Relaxed structures: Im-3m Na(110) on P6/mmm ScB2(10-11)

9 cells of Na(110) on 8 of ScB2(10-11), with [1-11] along [14-5-6]; the film is strained by +0.5% and +0.2% in the plane and −0.1% along its normal. The learned potential PET-MAD placed the film on the substrate, for up to three pairs of terminations. DFT then relaxed up to 6 Å on each side of the interface, with the rest of the substrate held and the rest of the film rigid, and the same atoms of each slab alone.

The interface (B96Na36Sc48), relaxed in r2SCAN+rVV10:
180
Lattice="-6.2866 8.9147 0 -6.2866 -8.9147 0 0 0 35.84" pbc="T T F"
B -6.284 -6.381 6.75
B -10.998 -1.923 6.75
B -7.855 -1.923 6.75
B -4.712 -1.923 6.75
B -1.569 -1.923 6.75
B -9.427 2.534 6.75
B -6.283 2.534 6.75
B -3.14 2.534 6.75
Sc -9.43 -3.828 6.842
Sc -6.286 -3.828 6.842
Sc -3.143 -3.828 6.842
Sc -11.001 0.629 6.842
Sc -7.858 0.629 6.842
Sc -4.715 0.629 6.842
Sc -1.571 0.629 6.842
Sc -6.286 5.087 6.842
B -7.855 -5.812 7.208
B -4.712 -5.812 7.208
B -9.427 -1.355 7.208
B -6.283 -1.355 7.208
B -3.14 -1.355 7.208
B -7.855 3.102 7.208
B -4.712 3.102 7.208
B -6.283 7.56 7.208
B -7.857 -4.643 8.678
B -4.714 -4.643 8.678
B -9.429 -0.185 8.678
B -6.285 -0.185 8.678
B -3.142 -0.186 8.678
B -7.857 4.272 8.678
B -4.714 4.272 8.678
B -6.285 8.729 8.678
Sc -6.287 -6.617 9.1
Sc -11.002 -2.159 9.1
Sc -7.858 -2.159 9.1
Sc -4.715 -2.159 9.1
Sc -1.572 -2.159 9.1
Sc -9.43 2.298 9.1
Sc -6.287 2.298 9.1
Sc -3.143 2.298 9.1
B -9.43 -4.117 9.386
B -6.287 -4.117 9.386
B -3.144 -4.117 9.386
B -11.002 0.341 9.386
B -7.859 0.341 9.386
B -4.715 0.341 9.386
B -1.572 0.341 9.386
B -6.287 4.798 9.386
B -9.429 -3.029 10.845
B -6.285 -3.029 10.845
B -3.142 -3.029 10.845
B -11 1.428 10.845
B -7.857 1.428 10.845
B -4.714 1.428 10.845
B -1.571 1.428 10.845
B -6.286 5.885 10.845
Sc -7.859 -4.973 11.196
Sc -4.716 -4.973 11.196
Sc -9.431 -0.516 11.196
Sc -6.287 -0.516 11.196
Sc -3.144 -0.516 11.196
Sc -7.859 3.941 11.196
Sc -4.716 3.941 11.196
Sc -6.287 8.399 11.196
B -6.287 -6.939 11.552
B -7.858 -2.482 11.552
B -4.715 -2.482 11.552
B -9.43 1.976 11.552
B -6.287 1.976 11.552
B -3.143 1.976 11.552
B -7.858 6.433 11.552
B -4.715 6.433 11.552
B -6.287 -5.831 12.989
B -11.002 -1.373 12.989
B -7.858 -1.373 12.989
B -4.715 -1.373 12.989
B -1.572 -1.373 12.989
B -9.43 3.084 12.989
B -6.287 3.084 12.989
B -3.143 3.084 12.989
Sc -9.431 -3.326 13.363
Sc -6.287 -3.325 13.36
Sc -3.142 -3.326 13.361
Sc -11.002 1.129 13.367
Sc -7.861 1.13 13.364
Sc -4.715 1.131 13.362
Sc -1.57 1.131 13.363
Sc -6.287 5.588 13.363
B -7.858 -5.281 13.704
B -4.715 -5.282 13.702
B -9.432 -0.826 13.708
B -6.288 -0.824 13.705
B -3.142 -0.824 13.705
B -7.859 3.633 13.705
B -4.716 3.632 13.704
B -6.285 8.088 13.708
B -7.859 -4.18 15.149
B -4.715 -4.181 15.143
B -6.286 -8.642 15.158
B -9.433 0.272 15.159
B -6.289 0.275 15.152
B -3.142 0.276 15.15
B -7.859 4.732 15.151
B -4.716 4.731 15.152
Sc -6.286 -6.123 15.473
Sc -11.004 -1.668 15.492
Sc -7.861 -1.663 15.474
Sc -4.715 -1.661 15.467
Sc -1.57 -1.665 15.476
Sc -9.432 2.79 15.475
Sc -6.29 2.792 15.474
Sc -3.142 2.794 15.47
B -9.43 -3.64 15.865
B -6.288 -3.637 15.855
B -3.142 -3.64 15.857
B -11.004 0.811 15.873
B -7.862 0.814 15.868
B -4.716 0.819 15.861
B -1.569 0.817 15.865
B -6.29 5.272 15.866
B -9.43 -2.497 17.307
B -6.285 -2.481 17.29
B -3.145 -2.483 17.294
B -11.004 1.968 17.308
B -7.864 1.962 17.301
B -4.715 1.97 17.292
B -1.568 1.972 17.299
B -6.291 6.41 17.312
Sc -4.716 -4.445 17.629
Sc -7.847 -4.468 17.662
Sc -9.435 -0.024 17.694
Sc -6.284 -0.011 17.666
Sc -3.142 0 17.658
Sc -7.879 4.429 17.671
Sc -4.712 4.433 17.655
Sc -6.298 8.893 17.686
B -6.279 -6.388 17.848
B -7.857 -1.941 17.841
B -4.713 -1.921 17.834
B -1.574 -1.95 17.844
B -9.439 2.521 17.849
B -6.291 2.519 17.845
B -3.14 2.526 17.837
B -11.007 -1.946 17.889
Na -7.816 -6.627 20.106
Na -9.366 -2.677 20.101
Na -6.264 -2.177 20.105
Na -3.104 -1.96 20.123
Na -7.917 1.951 20.1
Na -4.723 2.137 20.091
Na -6.399 5.937 20.14
Na -4.621 -5.884 20.272
Na -11.289 -0.148 20.781
Na -6.527 -4.201 23.101
Na -5.042 -0.19 23.063
Na -3.612 3.789 23.112
Na -8.514 -1.043 23.161
Na -1.554 0.592 23.158
Na -3.014 -3.339 23.252
Na -7.079 2.839 23.298
Na -10.64 1.814 23.511
Na -5.709 6.621 23.473
Na -7.159 -6.164 26.192
Na -3.667 -5.174 26.192
Na -9.255 -3.192 26.192
Na -5.762 -2.202 26.192
Na -2.27 -1.211 26.192
Na -11.35 -0.221 26.192
Na -7.858 0.77 26.192
Na -4.365 1.76 26.192
Na -6.461 4.732 26.192
Na -6.46 -4.179 29.145
Na -2.968 -3.188 29.145
Na -8.556 -1.207 29.145
Na -5.064 -0.217 29.145
Na -1.571 0.774 29.145
Na -10.652 1.764 29.145
Na -7.159 2.755 29.145
Na -3.666 3.745 29.145
Na -5.762 6.717 29.145

The strained slab of Im-3m Na(110) alone (Na36), relaxed in r2SCAN+rVV10:
36
Lattice="-6.2866 8.9147 0 -6.2866 -8.9147 0 0 0 22.4" pbc="T T F"
Na -3.67 -5.187 6.818
Na -9.244 -3.226 6.8
Na -5.784 -2.196 6.825
Na -2.306 -1.2 6.826
Na -11.403 -0.317 6.796
Na -7.932 0.735 6.786
Na -4.421 1.742 6.822
Na -6.461 4.775 6.803
Na -7.142 -6.207 6.86
Na -6.492 -4.202 9.724
Na -3.005 -3.195 9.729
Na -8.579 -1.226 9.717
Na -5.106 -0.217 9.711
Na -1.62 0.748 9.721
Na -10.716 1.727 9.687
Na -7.197 2.748 9.693
Na -3.704 3.739 9.71
Na -5.799 6.701 9.719
Na -7.19 -6.178 12.661
Na -3.698 -5.188 12.661
Na -9.286 -3.207 12.661
Na -5.793 -2.216 12.661
Na -2.301 -1.226 12.661
Na -11.381 -0.235 12.661
Na -7.889 0.755 12.661
Na -4.396 1.746 12.661
Na -6.492 4.717 12.661
Na -6.492 -4.193 15.614
Na -2.999 -3.203 15.614
Na -8.587 -1.222 15.614
Na -5.095 -0.231 15.614
Na -1.602 0.759 15.614
Na -10.683 1.75 15.614
Na -7.19 2.74 15.614
Na -3.697 3.731 15.614
Na -5.793 6.702 15.614
